Relaxed structures from a DFT study of these cases:
- butanethiol adsorbed on GaN(0001), with OH on three in four of the top Ga atoms and H2O on the rest
- the reaction OH* + BuSH → SBu* + H2O (BuSH = butanethiol) on GaN(0001), with OH on three in four of the top Ga atoms and H2O on the rest

They can include metastable forms and reference structures, such as a clean host or a free molecule. Learned potentials proposed many of the starting structures, and made any amorphous part.

A slab (C4Ga48H34N48O12S), relaxed in r2SCAN+rVV10 with the first 57 atoms held:
147
Lattice="11.0056 0 0 -5.5028 9.5311 0 0 0 32.5" pbc="T T F"
H 1.828 0.011 6
H -0.904 1.588 6.001
H 1.827 3.166 6.001
H 7.331 3.188 6
H 4.599 4.765 6.001
H 7.33 6.343 6
H 1.828 6.365 6.001
H -0.904 7.942 6.001
H 1.828 9.52 6.001
N 7.339 0.003 7.021
N 4.586 1.588 6.954
N 10.085 1.588 7.021
N 1.836 3.18 7.021
N 7.339 3.174 7.02
N -0.917 4.766 6.954
N 4.582 4.765 7.021
N -3.667 6.357 7.02
N 1.836 6.351 7.021
N -0.921 7.942 7.021
N 4.586 7.942 6.954
N -3.667 9.528 7.02
Ga 3.708 0.068 7.604
Ga 0.917 1.588 7.64
Ga 6.341 1.589 7.604
Ga 3.708 3.109 7.604
Ga -1.795 3.245 7.604
Ga 0.839 4.766 7.604
Ga 6.42 4.765 7.64
Ga -1.795 6.286 7.604
Ga 3.708 6.422 7.604
Ga 0.917 7.942 7.64
Ga 6.342 7.943 7.604
Ga 3.708 9.463 7.604
N 3.668 0 9.56
N 9.171 0 9.56
N 0.917 1.588 9.56
N 6.42 1.588 9.56
N -1.834 3.177 9.56
N 3.668 3.177 9.56
N 0.917 4.766 9.56
N 6.42 4.766 9.56
N -1.834 6.354 9.56
N 3.668 6.354 9.56
N -4.586 7.943 9.56
N 0.917 7.943 9.56
Ga 1.834 0 10.198
Ga 7.337 0 10.198
Ga -0.917 1.588 10.198
Ga 4.586 1.588 10.198
Ga 1.834 3.177 10.198
Ga 7.337 3.177 10.198
Ga -0.917 4.766 10.198
Ga 4.586 4.766 10.198
Ga -3.668 6.354 10.198
Ga 1.834 6.354 10.198
Ga -0.917 7.943 10.198
Ga 4.586 7.943 10.198
N -0.912 1.6 12.131
N 1.835 3.173 12.142
N 7.337 3.162 12.145
N -0.917 4.775 12.14
N 4.586 4.769 12.142
N 7.338 6.34 12.133
N 1.828 6.358 12.141
N -0.912 7.941 12.145
N 4.584 7.955 12.135
N -3.665 9.525 12.129
N 7.325 -0.001 12.154
N 4.591 1.591 12.155
Ga 9.167 0.021 12.773
Ga 0.919 1.575 12.776
Ga 6.419 1.585 12.834
Ga -1.83 3.189 12.791
Ga 3.67 3.177 12.784
Ga 0.913 4.765 12.785
Ga 6.429 4.751 12.782
Ga -1.838 6.357 12.802
Ga 3.664 6.369 12.762
Ga -4.579 7.932 12.765
Ga 0.914 7.939 12.819
Ga -1.834 9.527 12.79
N 9.179 0.04 14.707
N 0.933 1.565 14.706
N -1.825 3.2 14.722
N 6.421 4.732 14.715
N 0.921 4.757 14.73
N -1.855 6.359 14.745
N 3.676 6.388 14.707
N 6.423 7.921 14.696
N -1.843 9.527 14.721
N 6.412 1.577 14.819
N 3.666 3.196 14.75
N 0.917 7.923 14.774
Ga 1.82 3.164 15.303
Ga 4.598 4.788 15.273
Ga 4.598 7.98 15.265
Ga -0.898 1.623 15.36
Ga 4.552 1.579 15.4
Ga 7.365 3.171 15.418
Ga -0.915 4.78 15.4
Ga 1.849 6.336 15.387
Ga 7.315 6.34 15.378
Ga -0.938 7.944 15.399
Ga -3.668 9.507 15.371
Ga 1.858 9.507 15.41
O 4.147 1.638 17.203
O -0.613 1.795 17.171
O 1.836 2.867 17.221
O 7.707 3.413 17.211
O -0.668 5.065 17.196
O 4.563 5.065 17.188
O 2.189 6.079 17.187
O 6.966 6.212 17.194
O -1.032 8.19 17.214
O 4.667 8.221 17.188
O -3.962 9.351 17.191
O 2.275 9.382 17.2
H 2.64 2.274 17.399
H 0.975 2.392 17.434
H 3.669 5.523 17.382
H 5.362 5.647 17.388
H 3.845 8.746 17.427
H 5.53 8.728 17.384
H 7.35 5.358 17.468
H 4.231 0.747 17.58
H 9.609 2.187 17.579
H 1.445 5.614 17.6
H -3.306 8.742 17.562
H -1.332 4.587 17.707
H -0.939 7.335 17.657
H 1.563 9.004 17.729
H 7.174 2.895 17.844
H 4.306 3.301 19.245
H 6.332 4.764 19.352
S 6.099 1.859 19.617
H 6.058 7.236 19.591
H 4.027 5.758 19.727
C 5.009 3.246 20.079
C 5.741 4.565 20.25
C 4.795 5.735 20.507
C 5.534 7.067 20.535
H 6.957 1.984 20.646
H 4.849 7.902 20.695
H 4.452 2.974 20.977
H 6.458 4.486 21.075
H 6.278 7.086 21.336
H 4.264 5.576 21.451

A slab (C4Ga48H34N48O12S), relaxed in r2SCAN+rVV10 with the first 57 atoms held:
147
Lattice="11.0056 0 0 -5.5028 9.5311 0 0 0 32.5" pbc="T T F"
H 1.828 0.011 6
H -0.904 1.588 6.001
H 1.827 3.166 6.001
H 7.331 3.188 6
H 4.599 4.765 6.001
H 7.33 6.343 6
H 1.828 6.365 6.001
H -0.904 7.942 6.001
H 1.828 9.52 6.001
N 7.339 0.003 7.021
N 4.586 1.588 6.954
N 10.085 1.588 7.021
N 1.836 3.18 7.021
N 7.339 3.174 7.02
N -0.917 4.766 6.954
N 4.582 4.765 7.021
N -3.667 6.357 7.02
N 1.836 6.351 7.021
N -0.921 7.942 7.021
N 4.586 7.942 6.954
N -3.667 9.528 7.02
Ga 3.708 0.068 7.604
Ga 0.917 1.588 7.64
Ga 6.341 1.589 7.604
Ga 3.708 3.109 7.604
Ga -1.795 3.245 7.604
Ga 0.839 4.766 7.604
Ga 6.42 4.765 7.64
Ga -1.795 6.286 7.604
Ga 3.708 6.422 7.604
Ga 0.917 7.942 7.64
Ga 6.342 7.943 7.604
Ga 3.708 9.463 7.604
N 3.668 0 9.56
N 9.171 0 9.56
N 0.917 1.588 9.56
N 6.42 1.588 9.56
N -1.834 3.177 9.56
N 3.668 3.177 9.56
N 0.917 4.766 9.56
N 6.42 4.766 9.56
N -1.834 6.354 9.56
N 3.668 6.354 9.56
N -4.586 7.943 9.56
N 0.917 7.943 9.56
Ga 1.834 0 10.198
Ga 7.337 0 10.198
Ga -0.917 1.588 10.198
Ga 4.586 1.588 10.198
Ga 1.834 3.177 10.198
Ga 7.337 3.177 10.198
Ga -0.917 4.766 10.198
Ga 4.586 4.766 10.198
Ga -3.668 6.354 10.198
Ga 1.834 6.354 10.198
Ga -0.917 7.943 10.198
Ga 4.586 7.943 10.198
N -0.912 1.6 12.13
N 1.837 3.173 12.144
N 7.336 3.164 12.146
N -0.916 4.775 12.139
N 4.586 4.768 12.145
N 7.336 6.339 12.133
N 1.829 6.356 12.141
N -0.913 7.94 12.143
N 4.583 7.954 12.135
N -3.666 9.524 12.128
N 7.324 0.001 12.153
N 4.591 1.592 12.158
Ga 9.167 0.022 12.77
Ga 0.92 1.575 12.776
Ga 6.419 1.588 12.835
Ga -1.829 3.19 12.788
Ga 3.67 3.177 12.79
Ga 0.913 4.765 12.787
Ga 6.427 4.751 12.787
Ga -1.839 6.356 12.799
Ga 3.664 6.368 12.765
Ga 0.914 7.938 12.813
Ga 6.425 7.931 12.765
Ga -1.835 9.527 12.787
N 9.178 0.041 14.705
N 0.933 1.564 14.706
N -1.82 3.201 14.716
N 6.418 4.734 14.725
N 0.922 4.756 14.732
N -1.857 6.357 14.741
N 3.674 6.387 14.711
N 6.42 7.919 14.695
N -1.845 9.525 14.718
N 6.414 1.582 14.821
N 3.667 3.197 14.763
N 0.916 7.921 14.763
Ga 1.819 3.163 15.306
Ga 4.595 4.793 15.287
Ga 4.596 7.981 15.265
Ga -0.898 1.623 15.355
Ga 4.554 1.574 15.399
Ga 7.374 3.178 15.422
Ga -0.916 4.781 15.401
Ga 1.846 6.336 15.389
Ga 7.317 6.34 15.379
Ga -0.937 7.941 15.387
Ga -3.671 9.505 15.369
Ga 1.855 9.506 15.4
O 4.145 1.571 17.206
O -0.642 1.812 17.17
O 1.789 2.867 17.227
O 7.813 3.392 17.193
O -0.678 5.09 17.196
O 4.579 5.064 17.208
O 2.185 6.098 17.191
O 6.966 6.279 17.198
O -1.01 8.158 17.207
O 4.65 8.229 17.186
O 2.229 9.324 17.195
O -3.983 9.368 17.189
H 2.562 2.264 17.435
H 0.91 2.408 17.425
H 3.696 5.521 17.418
H 5.377 5.643 17.417
H 3.817 8.74 17.416
H 5.501 8.753 17.381
H 4.166 0.651 17.521
H 9.577 2.24 17.542
H 7.436 5.507 17.552
H 1.442 5.639 17.612
H -0.974 7.284 17.624
H -3.396 8.694 17.562
H 1.558 8.791 17.641
H -1.319 4.575 17.702
H 7.133 3.245 17.881
H 5.168 2.346 18.755
H 7.674 1.281 19.209
H 0.09 9.444 19.272
H 0.327 6.931 19.504
S 5.932 2.864 19.748
H 2.36 8.382 19.718
C 6.963 1.381 20.032
C 6.166 0.097 20.189
C 0.797 7.111 20.475
C 1.564 8.426 20.47
H 1.454 6.265 20.686
H 7.526 1.604 20.941
H 5.431 0.21 20.992
H 0.004 7.118 21.227
H 2.066 8.569 21.433

A slab (C4Ga48H34N48O12S), relaxed in r2SCAN+rVV10 with the first 57 atoms held:
147
Lattice="11.0056 0 0 -5.5028 9.5311 0 0 0 32.5" pbc="T T F"
H 1.828 0.011 6
H -0.904 1.588 6.001
H 1.827 3.166 6.001
H 7.331 3.188 6
H 4.599 4.765 6.001
H 7.33 6.343 6
H 1.828 6.365 6.001
H -0.904 7.942 6.001
H 1.828 9.52 6.001
N 7.339 0.003 7.021
N 4.586 1.588 6.954
N 10.085 1.588 7.021
N 1.836 3.18 7.021
N 7.339 3.174 7.02
N -0.917 4.766 6.954
N 4.582 4.765 7.021
N -3.667 6.357 7.02
N 1.836 6.351 7.021
N -0.921 7.942 7.021
N 4.586 7.942 6.954
N -3.667 9.528 7.02
Ga 3.708 0.068 7.604
Ga 0.917 1.588 7.64
Ga 6.341 1.589 7.604
Ga 3.708 3.109 7.604
Ga -1.795 3.245 7.604
Ga 0.839 4.766 7.604
Ga 6.42 4.765 7.64
Ga -1.795 6.286 7.604
Ga 3.708 6.422 7.604
Ga 0.917 7.942 7.64
Ga 6.342 7.943 7.604
Ga 3.708 9.463 7.604
N 3.668 0 9.56
N 9.171 0 9.56
N 0.917 1.588 9.56
N 6.42 1.588 9.56
N -1.834 3.177 9.56
N 3.668 3.177 9.56
N 0.917 4.766 9.56
N 6.42 4.766 9.56
N -1.834 6.354 9.56
N 3.668 6.354 9.56
N -4.586 7.943 9.56
N 0.917 7.943 9.56
Ga 1.834 0 10.198
Ga 7.337 0 10.198
Ga -0.917 1.588 10.198
Ga 4.586 1.588 10.198
Ga 1.834 3.177 10.198
Ga 7.337 3.177 10.198
Ga -0.917 4.766 10.198
Ga 4.586 4.766 10.198
Ga -3.668 6.354 10.198
Ga 1.834 6.354 10.198
Ga -0.917 7.943 10.198
Ga 4.586 7.943 10.198
N -0.911 1.6 12.13
N 1.837 3.173 12.143
N 7.336 3.164 12.145
N -0.916 4.776 12.139
N 4.586 4.768 12.144
N 7.337 6.339 12.134
N 1.829 6.357 12.139
N -0.913 7.941 12.143
N 4.584 7.955 12.135
N -3.665 9.524 12.129
N 7.325 0.001 12.153
N 4.591 1.591 12.158
Ga 9.167 0.022 12.77
Ga 0.92 1.574 12.775
Ga 6.419 1.587 12.836
Ga -1.829 3.19 12.786
Ga 3.67 3.177 12.79
Ga 0.913 4.765 12.785
Ga 6.427 4.752 12.787
Ga -1.838 6.357 12.802
Ga 3.664 6.368 12.764
Ga -4.58 7.932 12.766
Ga 0.914 7.938 12.812
Ga -1.835 9.526 12.791
N 9.177 0.042 14.704
N 0.935 1.563 14.704
N -1.82 3.202 14.713
N 6.418 4.734 14.724
N 0.922 4.756 14.729
N -1.856 6.359 14.745
N 3.674 6.387 14.709
N 6.42 7.92 14.696
N -1.844 9.524 14.724
N 6.413 1.581 14.823
N 3.668 3.196 14.762
N 0.917 7.922 14.76
Ga 1.818 3.163 15.304
Ga 4.595 4.793 15.286
Ga 4.595 7.982 15.264
Ga -0.897 1.624 15.351
Ga 4.553 1.575 15.404
Ga 7.374 3.177 15.42
Ga -0.916 4.78 15.4
Ga 1.846 6.337 15.384
Ga 7.316 6.34 15.381
Ga -0.933 7.942 15.395
Ga -3.672 9.505 15.373
Ga 1.855 9.506 15.402
O 4.137 1.584 17.209
O -0.641 1.815 17.166
O 1.793 2.868 17.224
O 7.815 3.397 17.189
O -0.665 5.079 17.194
O 4.568 5.072 17.207
O 2.176 6.099 17.188
O 6.964 6.278 17.199
O -0.97 8.174 17.215
O 4.638 8.222 17.185
O 2.221 9.311 17.198
O -3.992 9.368 17.192
H 2.566 2.261 17.427
H 0.913 2.411 17.422
H 3.681 5.529 17.411
H 5.363 5.652 17.417
H 3.8 8.73 17.415
H 5.485 8.746 17.386
H 4.186 0.67 17.54
H 9.584 2.268 17.525
H 7.421 5.496 17.547
H 1.433 5.63 17.599
H -0.923 7.307 17.644
H -3.411 8.693 17.571
H 1.562 8.743 17.618
H -1.321 4.586 17.702
H 7.141 3.22 17.879
H 4.93 2.637 18.795
H 6.199 0.686 19.214
H 8.441 1.691 19.239
H 10.509 0.345 19.56
S 5.855 3.004 19.707
H 2.737 8.773 19.753
C 6.5 1.321 20.048
C 8.013 1.335 20.181
C 3.09 9.493 20.5
C 4.614 9.511 20.513
H 5.026 8.516 20.69
H 6.028 0.948 20.958
H 8.312 2.05 20.956
H 10.493 0.642 21.296
H 2.71 9.145 21.466

A slab (C4Ga48H34N48O12S), relaxed in r2SCAN+rVV10 with the first 57 atoms held:
147
Lattice="11.0056 0 0 -5.5028 9.5311 0 0 0 32.5" pbc="T T F"
H 1.828 0.011 6
H -0.904 1.588 6.001
H 1.827 3.166 6.001
H 7.331 3.188 6
H 4.599 4.765 6.001
H 7.33 6.343 6
H 1.828 6.365 6.001
H -0.904 7.942 6.001
H 1.828 9.52 6.001
N 7.339 0.003 7.021
N 4.586 1.588 6.954
N 10.085 1.588 7.021
N 1.836 3.18 7.021
N 7.339 3.174 7.02
N -0.917 4.766 6.954
N 4.582 4.765 7.021
N -3.667 6.357 7.02
N 1.836 6.351 7.021
N -0.921 7.942 7.021
N 4.586 7.942 6.954
N -3.667 9.528 7.02
Ga 3.708 0.068 7.604
Ga 0.917 1.588 7.64
Ga 6.341 1.589 7.604
Ga 3.708 3.109 7.604
Ga -1.795 3.245 7.604
Ga 0.839 4.766 7.604
Ga 6.42 4.765 7.64
Ga -1.795 6.286 7.604
Ga 3.708 6.422 7.604
Ga 0.917 7.942 7.64
Ga 6.342 7.943 7.604
Ga 3.708 9.463 7.604
N 3.668 0 9.56
N 9.171 0 9.56
N 0.917 1.588 9.56
N 6.42 1.588 9.56
N -1.834 3.177 9.56
N 3.668 3.177 9.56
N 0.917 4.766 9.56
N 6.42 4.766 9.56
N -1.834 6.354 9.56
N 3.668 6.354 9.56
N -4.586 7.943 9.56
N 0.917 7.943 9.56
Ga 1.834 0 10.198
Ga 7.337 0 10.198
Ga -0.917 1.588 10.198
Ga 4.586 1.588 10.198
Ga 1.834 3.177 10.198
Ga 7.337 3.177 10.198
Ga -0.917 4.766 10.198
Ga 4.586 4.766 10.198
Ga -3.668 6.354 10.198
Ga 1.834 6.354 10.198
Ga -0.917 7.943 10.198
Ga 4.586 7.943 10.198
N -0.911 1.6 12.131
N 1.837 3.172 12.143
N 7.335 3.163 12.145
N -0.916 4.776 12.139
N 4.586 4.769 12.142
N 7.337 6.34 12.133
N 1.829 6.357 12.14
N -0.913 7.941 12.144
N 4.584 7.955 12.135
N -3.665 9.525 12.129
N 7.325 0 12.153
N 4.592 1.591 12.157
Ga 9.166 0.021 12.772
Ga 0.92 1.575 12.776
Ga 6.419 1.586 12.836
Ga -1.83 3.19 12.786
Ga 3.672 3.177 12.788
Ga 0.914 4.764 12.785
Ga 6.426 4.752 12.784
Ga -1.838 6.357 12.802
Ga 3.664 6.368 12.764
Ga -4.579 7.932 12.765
Ga 0.913 7.938 12.814
Ga -1.835 9.527 12.792
N 9.177 0.041 14.707
N 0.934 1.564 14.707
N -1.823 3.203 14.714
N 6.417 4.734 14.718
N 0.923 4.754 14.73
N -1.856 6.359 14.745
N 3.674 6.387 14.709
N 6.422 7.921 14.697
N -1.844 9.526 14.724
N 6.415 1.578 14.823
N 3.67 3.196 14.757
N 0.916 7.921 14.764
Ga 1.822 3.162 15.304
Ga 4.596 4.792 15.286
Ga 4.596 7.981 15.263
Ga -0.898 1.625 15.353
Ga 4.554 1.577 15.408
Ga 7.368 3.177 15.413
Ga -0.914 4.781 15.397
Ga 1.846 6.336 15.385
Ga 7.315 6.339 15.38
Ga -0.935 7.942 15.397
Ga -3.67 9.506 15.372
Ga 1.854 9.503 15.407
O 4.149 1.612 17.211
O -0.655 1.808 17.167
O 1.855 2.872 17.222
O 7.761 3.427 17.191
O -0.663 5.068 17.194
O 4.575 5.074 17.203
O 2.166 6.111 17.191
O 6.969 6.246 17.198
O -0.994 8.173 17.216
O 4.655 8.225 17.185
O 2.209 9.304 17.21
O -3.988 9.367 17.193
H 2.67 2.291 17.41
H 3.696 5.528 17.418
H 5.375 5.651 17.409
H 3.823 8.735 17.416
H 5.509 8.747 17.379
H 9.585 2.29 17.518
H 1.008 2.396 17.452
H 7.376 5.416 17.503
H 4.177 0.703 17.553
H 1.424 5.638 17.599
H -0.941 7.306 17.645
H -3.382 8.715 17.574
H 1.578 8.69 17.609
H -1.351 4.618 17.699
H 7.163 3.052 17.869
H 6.088 1.103 19.074
H 8.514 0.989 19.172
H -1.897 3.386 19.468
H 0.523 4.001 19.622
H -0.117 1.58 19.679
S 6.517 2.129 19.828
C 8.23 1.53 20.076
C 9.171 2.699 20.32
C -0.389 2.247 20.504
C 0.576 3.425 20.55
H 1.608 3.095 20.678
H 8.246 0.837 20.919
H 8.845 3.272 21.195
H -0.307 1.657 21.423
H 0.336 4.101 21.375

A slab (C4Ga48H34N48O12S), relaxed in r2SCAN+rVV10 with the first 57 atoms held:
147
Lattice="11.0056 0 0 -5.5028 9.5311 0 0 0 32.5" pbc="T T F"
H 1.828 0.011 6
H -0.904 1.588 6.001
H 1.827 3.166 6.001
H 7.331 3.188 6
H 4.599 4.765 6.001
H 7.33 6.343 6
H 1.828 6.365 6.001
H -0.904 7.942 6.001
H 1.828 9.52 6.001
N 7.339 0.003 7.021
N 4.586 1.588 6.954
N 10.085 1.588 7.021
N 1.836 3.18 7.021
N 7.339 3.174 7.02
N -0.917 4.766 6.954
N 4.582 4.765 7.021
N -3.667 6.357 7.02
N 1.836 6.351 7.021
N -0.921 7.942 7.021
N 4.586 7.942 6.954
N -3.667 9.528 7.02
Ga 3.708 0.068 7.604
Ga 0.917 1.588 7.64
Ga 6.341 1.589 7.604
Ga 3.708 3.109 7.604
Ga -1.795 3.245 7.604
Ga 0.839 4.766 7.604
Ga 6.42 4.765 7.64
Ga -1.795 6.286 7.604
Ga 3.708 6.422 7.604
Ga 0.917 7.942 7.64
Ga 6.342 7.943 7.604
Ga 3.708 9.463 7.604
N 3.668 0 9.56
N 9.171 0 9.56
N 0.917 1.588 9.56
N 6.42 1.588 9.56
N -1.834 3.177 9.56
N 3.668 3.177 9.56
N 0.917 4.766 9.56
N 6.42 4.766 9.56
N -1.834 6.354 9.56
N 3.668 6.354 9.56
N -4.586 7.943 9.56
N 0.917 7.943 9.56
Ga 1.834 0 10.198
Ga 7.337 0 10.198
Ga -0.917 1.588 10.198
Ga 4.586 1.588 10.198
Ga 1.834 3.177 10.198
Ga 7.337 3.177 10.198
Ga -0.917 4.766 10.198
Ga 4.586 4.766 10.198
Ga -3.668 6.354 10.198
Ga 1.834 6.354 10.198
Ga -0.917 7.943 10.198
Ga 4.586 7.943 10.198
N -0.913 1.602 12.132
N 1.836 3.173 12.142
N 7.337 3.163 12.144
N -0.917 4.774 12.143
N 4.586 4.769 12.141
N 7.34 6.34 12.133
N 1.827 6.358 12.144
N -0.912 7.941 12.147
N 4.586 7.954 12.135
N -3.667 9.526 12.13
N 4.59 1.591 12.152
N 1.822 9.527 12.151
Ga 9.167 0.021 12.768
Ga 0.918 1.576 12.778
Ga 6.418 1.583 12.825
Ga -1.831 3.19 12.794
Ga 3.671 3.177 12.784
Ga 0.914 4.764 12.787
Ga 6.428 4.753 12.781
Ga -1.837 6.357 12.806
Ga 3.664 6.368 12.764
Ga -4.577 7.931 12.764
Ga 0.913 7.939 12.824
Ga -1.835 9.529 12.789
N 3.66 0 14.719
N 9.178 0.039 14.699
N 0.929 1.567 14.709
N -1.829 3.201 14.731
N 3.67 3.196 14.749
N 6.42 4.735 14.712
N 0.924 4.754 14.732
N 3.676 6.386 14.711
N 6.428 7.919 14.696
N 6.412 1.573 14.798
N -1.852 6.357 14.752
N 0.915 7.923 14.785
Ga 1.824 3.161 15.304
Ga 4.597 4.788 15.28
Ga 4.601 7.982 15.254
Ga -0.901 1.619 15.367
Ga 4.56 1.578 15.394
Ga 7.356 3.167 15.401
Ga -0.912 4.778 15.405
Ga 1.85 6.334 15.391
Ga 7.318 6.337 15.384
Ga -0.943 7.948 15.408
Ga -3.667 9.509 15.366
Ga 1.857 9.512 15.407
O 4.234 1.661 17.212
O -0.628 1.801 17.175
O 1.906 2.857 17.222
O 7.613 3.329 17.219
O -0.658 5.081 17.198
O 4.601 5.05 17.198
O 2.17 6.059 17.192
O 6.954 6.214 17.199
O -1.096 8.229 17.211
O 4.674 8.249 17.169
O -3.958 9.373 17.186
O 2.32 9.454 17.185
H 2.743 2.302 17.402
H 3.724 5.493 17.426
H 5.412 5.631 17.389
H 5.548 8.742 17.364
H 3.859 8.804 17.383
H 1.083 2.359 17.475
H 7.376 5.396 17.515
H 4.3 0.766 17.586
H 9.556 2.097 17.592
H 1.413 5.584 17.572
H -3.282 8.794 17.572
H 6.925 2.891 17.734
H -1.185 4.494 17.75
H -0.949 7.409 17.703
H 1.664 9.121 17.815
H 2.214 7.268 19.068
H 8.978 0.11 19.444
H -3.825 7.462 19.494
H 0.388 0.082 19.562
H 4.671 7.396 19.584
S 1.829 8.019 20.121
C 3.385 8.958 20.292
C -3.839 8.093 20.388
C 4.631 8.097 20.424
H -2.941 8.714 20.376
C -5.103 8.942 20.428
H 8.741 0.041 21.184
H 0.407 0.055 21.314
H -3.776 7.435 21.258
H 4.567 7.491 21.333

A slab (C4Ga48H34N48O12S), relaxed in r2SCAN+rVV10 with the first 57 atoms held:
147
Lattice="11.0056 0 0 -5.5028 9.5311 0 0 0 32.5" pbc="T T F"
H 1.828 0.011 6
H -0.904 1.588 6.001
H 1.827 3.166 6.001
H 7.331 3.188 6
H 4.599 4.765 6.001
H 7.33 6.343 6
H 1.828 6.365 6.001
H -0.904 7.942 6.001
H 1.828 9.52 6.001
N 7.339 0.003 7.021
N 4.586 1.588 6.954
N 10.085 1.588 7.021
N 1.836 3.18 7.021
N 7.339 3.174 7.02
N -0.917 4.766 6.954
N 4.582 4.765 7.021
N -3.667 6.357 7.02
N 1.836 6.351 7.021
N -0.921 7.942 7.021
N 4.586 7.942 6.954
N -3.667 9.528 7.02
Ga 3.708 0.068 7.604
Ga 0.917 1.588 7.64
Ga 6.341 1.589 7.604
Ga 3.708 3.109 7.604
Ga -1.795 3.245 7.604
Ga 0.839 4.766 7.604
Ga 6.42 4.765 7.64
Ga -1.795 6.286 7.604
Ga 3.708 6.422 7.604
Ga 0.917 7.942 7.64
Ga 6.342 7.943 7.604
Ga 3.708 9.463 7.604
N 3.668 0 9.56
N 9.171 0 9.56
N 0.917 1.588 9.56
N 6.42 1.588 9.56
N -1.834 3.177 9.56
N 3.668 3.177 9.56
N 0.917 4.766 9.56
N 6.42 4.766 9.56
N -1.834 6.354 9.56
N 3.668 6.354 9.56
N -4.586 7.943 9.56
N 0.917 7.943 9.56
Ga 1.834 0 10.198
Ga 7.337 0 10.198
Ga -0.917 1.588 10.198
Ga 4.586 1.588 10.198
Ga 1.834 3.177 10.198
Ga 7.337 3.177 10.198
Ga -0.917 4.766 10.198
Ga 4.586 4.766 10.198
Ga -3.668 6.354 10.198
Ga 1.834 6.354 10.198
Ga -0.917 7.943 10.198
Ga 4.586 7.943 10.198
N -0.913 1.603 12.133
N 1.836 3.174 12.143
N 7.336 3.164 12.145
N -0.917 4.775 12.141
N 4.586 4.769 12.141
N 7.34 6.34 12.134
N 1.827 6.356 12.142
N -0.913 7.941 12.146
N 4.585 7.954 12.136
N -3.666 9.524 12.13
N 1.823 9.527 12.149
N 4.588 1.59 12.153
Ga 9.167 0.022 12.768
Ga 0.92 1.575 12.774
Ga 6.417 1.582 12.823
Ga -1.831 3.193 12.794
Ga 3.672 3.178 12.785
Ga 0.912 4.764 12.79
Ga 6.427 4.754 12.783
Ga -1.836 6.356 12.807
Ga 3.663 6.367 12.763
Ga -4.578 7.931 12.766
Ga 0.913 7.938 12.817
Ga -1.835 9.527 12.791
N 9.177 0.041 14.703
N 0.934 1.565 14.704
N -1.83 3.205 14.73
N 6.419 4.736 14.716
N 0.919 4.754 14.738
N 3.674 6.386 14.708
N 6.425 7.918 14.699
N -1.845 9.528 14.725
N 6.41 1.568 14.795
N 3.672 3.198 14.752
N -1.851 6.357 14.751
N 0.917 7.922 14.769
Ga 1.826 3.163 15.3
Ga 4.597 4.793 15.286
Ga 4.596 7.98 15.255
Ga -0.899 1.624 15.351
Ga 4.56 1.577 15.395
Ga 7.352 3.164 15.398
Ga -0.919 4.78 15.423
Ga 1.847 6.336 15.391
Ga 7.321 6.336 15.385
Ga -0.935 7.945 15.402
Ga -3.671 9.506 15.369
Ga 1.855 9.507 15.403
O 4.22 1.652 17.211
O -0.611 1.816 17.156
O 1.881 2.852 17.22
O 7.615 3.287 17.209
O -0.682 5.127 17.207
O 4.595 5.075 17.203
O 2.188 6.116 17.191
O 6.97 6.249 17.204
O -1.012 8.177 17.219
O 4.664 8.24 17.172
O -3.972 9.374 17.194
O 2.234 9.368 17.205
H 1.045 2.344 17.426
H 2.712 2.293 17.402
H 3.722 5.538 17.423
H 5.408 5.643 17.402
H 3.84 8.76 17.41
H 5.526 8.751 17.367
H 4.286 0.759 17.585
H 9.628 2.247 17.565
H 7.432 5.472 17.559
H 1.43 5.676 17.608
H -0.956 7.308 17.645
H -3.339 8.745 17.572
H 6.92 2.864 17.726
H 1.562 8.85 17.666
H -1.13 4.534 17.826
H 8.589 1.426 19.254
H -0.129 0.499 19.494
H 0.027 2.927 19.539
H 5.698 7.508 19.615
H 3.371 8.473 19.605
C 9.161 1.582 20.172
S -1.113 3.261 20.165
C 10.191 0.479 20.35
C 5.073 7.511 20.511
C 4.042 8.631 20.457
H 4.594 6.533 20.586
H 8.456 1.594 21.005
H -0.212 0.677 21.242
H 5.732 7.627 21.375
H 3.409 8.598 21.35
